Relaxed surfaces of AlIn2GaAs4 (I-4)

Miller indices refer to the conventional cell with roughly a = 5.9 Å, c = 11.8 Å. A slab's termination, or an adsorbate's site, needn't be the most stable one. Unless it was free, the lattice is the bulk crystal's, which may come from another functional.

A (110) slab (3 Al, 12 As, 3 Ga and 6 In atoms), relaxed in r2SCAN with the first 8 atoms held:
24
Lattice="7.1901 0 0 -2.3549 6.7935 0 0 0 24.9785" pbc="T T F"
As 1.163 4.157 11.339
In 3.595 0 11.446
Ga -1.177 3.397 11.446
As 6.061 0.936 11.554
As 4.88 4.334 13.423
Al 0 0 13.531
In 2.418 3.397 13.531
As 2.338 0.763 13.639
As 6.04 0.677 6.959
As 1.454 4.247 7.15
In -0.86 3.158 7.719
Ga 1.59 6.588 7.768
In 7.15 0.02 9.293
As 2.433 0.956 9.26
Al 2.381 3.432 9.287
As 4.722 4.188 9.497
As 5.911 0.782 15.489
Ga 3.564 0.034 15.687
In 5.965 3.412 15.686
As 1.252 4.346 15.721
Al 2.769 3.189 17.214
In -2.034 6.548 17.28
As 2.639 0.841 17.832
As 4.867 4.067 18.026

A (100) slab (4 Al, 16 As, 4 Ga and 8 In atoms), relaxed in r2SCAN:
32
Lattice="5.8962 0 0 0 11.7157 0 0 0 26.1339" pbc="T T F"
As 2.034 0.744 7.151
As 3.917 10.781 7.304
In 5.827 5.846 8.033
Al 0.046 11.701 8.581
In 2.647 2.485 8.971
Ga 3.216 9.291 9.057
As 4.285 7.309 9.984
As 1.416 4.483 10.13
As 1.276 10.207 10.109
As 4.749 1.514 10.153
Al 2.933 5.885 11.508
In 2.972 0.01 11.555
Ga 0.082 3.036 11.622
In 5.786 8.67 11.69
As 4.437 4.447 12.886
As 1.337 1.44 13.053
As 1.611 7.298 13.081
As 4.408 10.305 13.248
In 3.058 2.812 14.444
Ga 2.866 8.894 14.512
Al 0.016 0.027 14.626
In 5.872 5.868 14.579
As 1.672 4.349 16.025
As 4.095 7.372 15.981
As 1.533 10.341 16.004
As 4.559 1.451 16.15
Ga 5.628 3.433 17.077
In 0.301 8.343 17.163
Al 2.902 5.843 17.553
In 3.017 11.704 18.101
As 4.927 4.923 18.83
As 0.915 6.602 18.983

A (102) slab (5 Al, 20 As, 5 Ga and 10 In atoms), relaxed in r2SCAN with the first 8 atoms held:
40
Lattice="5.8962 0 0 0 16.6228 0 0 0 22.866" pbc="T T F"
As 1.475 6.289 11.326
As 1.626 2.022 11.431
In 0 4.102 11.432
Al 0 8.257 11.432
As 1.322 10.334 11.43
Ga 0 12.413 11.432
In 0 16.569 11.432
As 1.473 14.384 11.54
As 1.603 10.521 6.947
As 1.486 14.521 7.03
As 1.8 6.197 7.059
As 1.674 1.885 7.162
In 0.404 4.092 7.734
In 0.412 8.316 7.686
Al 0.416 12.472 7.75
Ga 0.402 16.55 7.787
As 4.393 0.06 9.27
Al 2.91 2.033 9.289
As 4.244 4.112 9.346
Ga 2.9 6.194 9.275
In 2.897 10.351 9.273
In 2.901 14.505 9.283
As 4.527 12.428 9.38
As 4.385 8.169 9.457
As 4.377 12.506 13.406
As 4.527 8.235 13.479
As 4.245 16.556 13.516
Ga 2.905 2.008 13.574
As 4.392 3.982 13.598
In 2.902 6.159 13.584
In 2.898 10.318 13.59
Al 2.896 14.48 13.591
Al 0.4 4.107 15.076
Ga 0.407 8.195 15.123
In 0.402 16.586 15.136
In 0.41 12.354 15.163
As 1.688 2.158 15.717
As 1.479 6.147 15.83
As 1.788 14.473 15.795
As 1.592 10.149 15.917

A (001) slab (3 Al, 12 As, 3 Ga and 6 In atoms), relaxed in r2SCAN with the first 14 atoms held:
24
Lattice="5.8962 0 0 0 5.8962 0 0 0 31.9136" pbc="T T F"
As 4.421 1.322 11.562
As 1.475 4.574 11.562
Ga 2.948 0 13.028
In 0 2.948 13.028
As 1.626 1.473 14.494
As 4.27 4.423 14.494
In 0 0 15.957
Al 2.948 2.948 15.957
As 4.423 1.626 17.419
As 1.473 4.27 17.419
In 2.948 0 18.886
Ga 0 2.948 18.886
As 1.322 1.475 20.352
As 4.574 4.421 20.352
Ga 0 2.948 8.422
As 1.522 1.25 8.51
As 4.374 4.646 8.51
Al 0 0 10.083
In 2.948 2.948 10.083
Al 0 0 21.84
In 2.948 2.948 21.834
As 4.236 1.11 23.384
As 1.66 4.786 23.384
In 0 2.948 23.62
